Relaxed structures from a DFT study of the aqueous cleavage of the Sn-O bond of Sn(CH3)(OH)2-OSn(OH)2CH3 (a cluster model of a tin-oxo resist) by HO2⁻ (keeping its O-O bond); 3 further explicit waters

They can include metastable forms and fragments. Learned potentials proposed many of the starting structures.

The reactants' complex (2 C, 17 H, 10 O and 2 Sn atoms, charge -1, singlet), relaxed in B3LYP-D4 in a continuum of water:
31
pbc="F F F"
C 3.047 0.25 -1.897
Sn 1.024 0.239 -1.21
O 0.638 2.308 -1.05
O -0.543 0.228 -2.537
O 0.696 0.142 0.788
Sn -0.818 0.931 1.81
C -0.756 0.581 3.9
O -2.46 0.125 0.966
O -0.806 2.834 1.182
O 1.494 -2.862 1.219
O 2.236 -1.72 1.721
O -2.796 1.28 -1.523
O -1.806 -2.338 -0.217
O 0.78 -1.893 -1.101
H 3.292 1.242 -2.298
H 3.16 -0.52 -2.672
H 3.695 0.014 -1.041
H 0.344 2.67 -1.9
H -0.744 -0.686 -2.795
H -0.893 -0.496 4.065
H 0.221 0.912 4.276
H -1.568 1.153 4.369
H -2.648 0.566 0.099
H -0.313 2.8 0.316
H 1.637 -0.947 1.457
H -3.535 0.895 -2.016
H -1.976 0.891 -1.938
H -2.029 -1.49 0.229
H -0.892 -2.202 -0.564
H 1.059 -2.336 -1.917
H 1.262 -2.572 0.277

The products' complex (2 C, 17 H, 10 O and 2 Sn atoms, charge -1, singlet), relaxed in B3LYP-D4 in a continuum of water:
31
pbc="F F F"
C 3.992 0.475 -1.357
Sn 2.021 0.193 -0.573
O 1.548 0.092 1.419
O 2.042 -1.919 -0.55
O 0.391 0.035 -1.775
Sn -2.459 0.318 0.816
C -3.839 1.272 2.117
O -3.284 -0.943 -0.487
O -1.003 -0.708 1.724
O -1.552 1.618 -0.493
O -0.916 2.673 0.291
O -1.217 -2.144 -1.867
O 1.561 2.27 -0.282
O -0.129 -3.066 0.531
H 4.141 -0.221 -2.194
H 4.713 0.255 -0.557
H 4.107 1.514 -1.693
H 1.578 0.987 1.794
H 2.873 -2.244 -0.173
H -4.213 0.52 2.825
H -3.307 2.074 2.645
H -4.656 1.677 1.507
H -2.584 -1.392 -1.029
H -0.084 -0.34 1.593
H 0.072 2.523 0.071
H 0.723 -2.683 0.179
H -0.9 -2.64 -1.078
H 1.792 2.788 -1.069
H -0.6 -1.364 -1.892
H -0.274 0.684 -1.454
H -0.534 -2.305 1.009

An intermediate (2 C, 17 H, 10 O and 2 Sn atoms, charge -1, singlet), relaxed in B3LYP-D4 in a continuum of water:
31
pbc="F F F"
C 0.907 -2.339 3.103
Sn 1.323 -1.27 1.318
O 2.142 0.57 1.527
O 2.696 -2.123 0.131
O -0.263 -0.901 0.166
Sn -0.126 0.005 -1.645
C -0.074 -1.253 -3.377
O 0.11 2.006 -1.342
O -2.173 0.466 -1.687
O 2.081 -0.068 -1.604
O 2.74 1.11 -1.058
O 0 2.366 1.435
O -1.938 0.391 1.91
O -3.634 1.697 0.13
H 1.827 -2.377 3.7
H 0.113 -1.804 3.639
H 0.579 -3.35 2.826
H 1.422 1.245 1.605
H 2.697 -1.526 -0.656
H 0.02 -0.615 -4.266
H 0.791 -1.926 -3.3
H -1.01 -1.826 -3.42
H 1.077 2.149 -1.322
H -2.684 -0.278 -2.041
H 2.638 0.976 -0.075
H -0.7 1.738 1.727
H -0.031 2.303 0.45
H -1.419 -0.129 1.245
H -2.623 0.852 1.374
H -3.084 1.272 -0.596
H -3.404 2.638 0.103

An intermediate (2 C, 17 H, 10 O and 2 Sn atoms, charge -1, singlet), relaxed in B3LYP-D4 in a continuum of water:
31
pbc="F F F"
C 2.538 0.429 -2.404
Sn 1.885 -0.515 -0.609
O 1.716 0.585 1.106
O 0.988 -2.318 -0.495
O -0.192 0.293 -0.941
Sn -1.87 -0.097 0.242
C -3.727 0.632 -0.516
O -1.754 -2.042 -0.492
O -1.528 -0.947 2.054
O -0.416 1.633 2.312
O -1.376 1.788 1.228
O -0.095 3.095 -0.712
O 0.499 -2.816 2.193
O 3.682 -1.35 -0.007
H 3.63 0.337 -2.477
H 2.24 1.486 -2.366
H 2.052 -0.067 -3.255
H 2.477 0.431 1.686
H 0.005 -2.26 -0.604
H -4.53 0.288 0.15
H -3.87 0.227 -1.527
H -3.691 1.729 -0.537
H -2.107 -2.082 -1.394
H -1.208 -0.23 2.632
H -0.25 -2.173 2.209
H -0.573 2.755 0.096
H 0.788 3.34 -0.399
H -0.088 1.27 -1.027
H 0.807 -2.742 1.261
H 3.56 -1.963 0.734
H 0.407 1.285 1.857

An intermediate (2 C, 17 H, 10 O and 2 Sn atoms, charge -1, singlet), relaxed in B3LYP-D4 in a continuum of water:
31
pbc="F F F"
C 1.615 0.276 2.996
Sn 1.17 -0.204 0.966
O 2.306 -1.246 -0.404
O 0.213 -2.03 1.437
O -0.497 0.507 0.077
Sn -1.11 0.362 -1.812
C -1.27 -1.549 -2.732
O -0.592 2.083 -2.722
O -3.057 0.892 -1.535
O 1.378 -0.039 -2.506
O 2.154 1.18 -2.45
O 2.282 1.414 0.093
O -1.946 -1.375 2.976
O -2.275 1.237 1.909
H 2.671 0.038 3.185
H 1.442 1.351 3.144
H 0.966 -0.316 3.654
H 2.115 -2.195 -0.337
H -0.13 -2.463 0.64
H -1.046 -1.446 -3.802
H -0.543 -2.216 -2.25
H -2.294 -1.915 -2.58
H 0.381 2.109 -2.799
H -3.137 1.736 -1.065
H 1.807 -0.631 -1.8
H 1.925 2.26 0.403
H 2.212 1.363 -1.433
H -1.168 -1.65 2.424
H -2.123 -0.456 2.682
H -1.835 1.906 2.454
H -1.615 1.016 1.191
